Relaxed structures from a DFT study of the aqueous oxidation of the Si-Si bond of SiH(SiH3)2-SiH3 (a cluster model of silicon) by H2O2 with NH3; 3 further explicit waters, its parts already together, multistep oxidation

They can include metastable forms and fragments. Learned potentials proposed many of the starting structures.

The reactants' complex (21 H, 1 N, 5 O and 4 Si atoms, singlet), relaxed in B3LYP-D4 in a continuum of water:
31
pbc="F F F"
Si 2.408 0.012 -1.396
Si 1.009 -1.119 0.11
Si 0.648 -3.296 -0.687
Si 2.019 -1.202 2.225
O -1.079 2.196 -1.182
O -2.458 2.416 -0.819
N -1.34 0.076 -2.754
O 0.447 2.453 1.08
O -0.963 1.003 2.899
O -2.913 0.53 1.051
H 2.625 1.425 -0.993
H 1.837 -0.005 -2.769
H 3.729 -0.672 -1.436
H -0.304 -0.431 0.205
H 1.944 -4.014 -0.819
H -0.222 -4.068 0.239
H -0.005 -3.261 -2.023
H 2.357 0.158 2.719
H 3.278 -1.99 2.134
H 1.129 -1.861 3.216
H -1.134 1.366 -1.798
H -2.62 1.729 -0.111
H -1.647 -0.743 -2.224
H -0.484 -0.193 -3.243
H -2.049 0.246 -3.471
H -0.082 2.346 0.251
H 0.469 3.407 1.243
H -1.258 1.58 3.62
H -0.411 1.58 2.311
H -2.237 0.66 1.765
H -2.694 -0.328 0.657

The products' complex (21 H, 1 N, 5 O and 4 Si atoms, singlet), relaxed in B3LYP-D4 in a continuum of water:
31
pbc="F F F"
Si -1.832 2.369 1.29
Si -0.208 0.863 2.095
Si -1.27 -1.148 2.708
Si 1.361 -3.001 0.224
O 0.998 0.614 0.987
O 0.987 -1.532 -0.344
N 1.301 1.901 -1.514
O 2.284 -0.579 -2.459
O -1.296 1.48 -2.53
O -1.373 -0.994 -1.406
H -2.694 1.737 0.255
H -2.706 2.812 2.411
H -1.2 3.574 0.686
H 0.397 1.469 3.316
H -2.065 -1.696 1.577
H -0.294 -2.185 3.135
H -2.2 -0.884 3.84
H 0.151 -3.842 0.469
H 2.104 -2.934 1.518
H 2.225 -3.761 -0.729
H 1.008 -0.286 0.471
H 0.333 1.921 -1.908
H 1.826 1.134 -1.988
H 1.768 2.803 -1.639
H 1.24 1.646 -0.506
H 1.836 -0.996 -1.664
H 3.224 -0.788 -2.36
H -1.386 0.586 -2.104
H -2.014 2.011 -2.155
H -2.017 -1.073 -0.686
H -0.488 -1.222 -0.989

An intermediate (21 H, 1 N, 5 O and 4 Si atoms, singlet), relaxed in B3LYP-D4 in a continuum of water:
31
pbc="F F F"
Si -1.666 2.663 -1.756
Si -1.127 0.669 -0.646
Si -3.102 -0.155 0.31
Si -0.369 -0.899 -2.249
O 1.051 -1.287 -0.892
O 1.987 -2.307 -1.35
N 2.77 0.675 -0.094
O 0.155 -2.28 1.435
O 2.197 1.264 2.594
O 0.032 -0.264 3.255
H -2.744 2.434 -2.756
H -0.489 3.218 -2.481
H -2.144 3.712 -0.812
H -0.203 1.017 0.472
H -4.085 -0.488 -0.758
H -3.747 0.826 1.225
H -2.845 -1.397 1.09
H -1.54 -0.535 -3.199
H -0.714 -2.352 -2.153
H 0.722 -0.544 -3.205
H 2.101 -0.082 -0.423
H 1.485 -3.132 -1.222
H 2.59 0.892 0.916
H 2.632 1.522 -0.655
H 3.738 0.358 -0.211
H 0.468 -1.903 0.566
H -0.73 -2.629 1.251
H 2.902 1.037 3.219
H 1.419 0.711 2.868
H -0.771 0.249 3.078
H 0.025 -0.994 2.581
